Relaxed structures: Zn0.3125Cd0.6875Se/Cd0.125Mg0.875Se on InP(001)

Each layer is strained to the substrate's lattice, and an alloy is one quasirandom cell.

A superlattice of the two layers (Cd19Mg20Se48Zn9), relaxed in r2SCAN:
96
Lattice="8.3226 0 0 0 8.3226 0 0 0 36.4118" pbc="T T T"
Zn 4.186 0.021 0.69
Zn 8.296 0.016 0.692
Cd 4.189 4.168 0.698
Zn 8.292 4.15 0.702
Se 2.081 8.318 1.993
Se 6.24 0.095 2.104
Se 1.967 4.178 2.1
Se 6.349 4.07 2.21
Cd 2.071 2.055 3.642
Zn 6.265 2.056 3.63
Cd 2.06 6.282 3.662
Cd 6.256 6.274 3.683
Se 4.273 2.08 5.103
Se 8.218 2.063 5.133
Se 0.014 6.24 5.301
Se 4.14 6.241 5.269
Cd 0.014 0.048 6.825
Cd 4.136 0.056 6.814
Cd 0.016 4.095 6.831
Cd 4.14 4.104 6.821
Se 6.241 0.006 8.386
Se 6.238 4.156 8.413
Se 2.067 0.112 8.477
Se 2.079 4.032 8.505
Zn 2.053 2.053 9.986
Cd 6.271 2.067 10.007
Cd 2.051 6.247 9.987
Cd 6.274 6.257 9.992
Se 4.051 1.965 11.421
Se 0.109 2.078 11.528
Se 4.171 6.349 11.56
Se 8.313 6.236 11.664
Zn 4.168 0.042 12.946
Cd 4.177 4.11 12.945
Zn 0.005 0.037 12.954
Zn 0.004 4.116 12.957
Se 2.09 0.017 14.286
Se 6.245 0.13 14.337
Se 6.354 4.03 14.433
Se 1.982 4.147 14.38
Zn 6.267 2.055 15.911
Cd 2.082 6.272 15.911
Cd 6.251 6.268 15.859
Cd 2.089 2.053 15.962
Se 4.298 2.077 17.423
Se 8.212 2.106 17.426
Se 4.177 6.247 17.505
Se 8.316 6.194 17.5
Mg 4.183 0.018 18.964
Cd 8.32 0.009 19.024
Mg 4.181 4.145 18.962
Mg 8.314 4.135 18.994
Se 2.16 0.016 20.544
Se 2.093 4.142 20.476
Se 6.239 4.216 20.485
Se 6.176 8.272 20.554
Mg 2.088 2.097 22.032
Mg 2.092 6.225 22.01
Cd 6.233 2.102 22.072
Mg 6.238 6.226 22.07
Se 0.018 6.241 23.539
Se 0.066 2.084 23.602
Se 4.092 2.087 23.619
Se 4.149 6.236 23.553
Mg 0.008 4.178 25.075
Mg 4.154 4.179 25.077
Mg 0.008 8.308 25.074
Mg 4.153 8.307 25.075
Se 6.24 0 26.573
Se 2.086 4.168 26.575
Se 6.237 4.165 26.562
Se 2.081 8.321 26.587
Mg 2.095 2.09 28.076
Mg 6.224 2.089 28.077
Mg 2.096 6.238 28.074
Mg 6.224 6.237 28.075
Se 0.001 2.152 29.546
Se 0.004 6.17 29.529
Se 4.156 2.092 29.609
Se 4.154 6.24 29.596
Mg 0.014 4.171 31.125
Mg 4.14 4.174 31.125
Cd 0.021 8.314 31.066
Mg 4.139 8.32 31.096
Se 6.242 4.236 32.594
Se 6.203 8.261 32.596
Se 2.073 4.181 32.669
Se 2.116 8.313 32.673
Mg 2.048 2.079 34.144
Cd 6.259 2.082 34.126
Mg 2.052 6.255 34.208
Mg 6.262 6.257 34.173
Se 4.11 1.982 35.641
Se 4.18 6.361 35.641
Se 0.032 2.089 35.736
Se 8.293 6.242 35.742
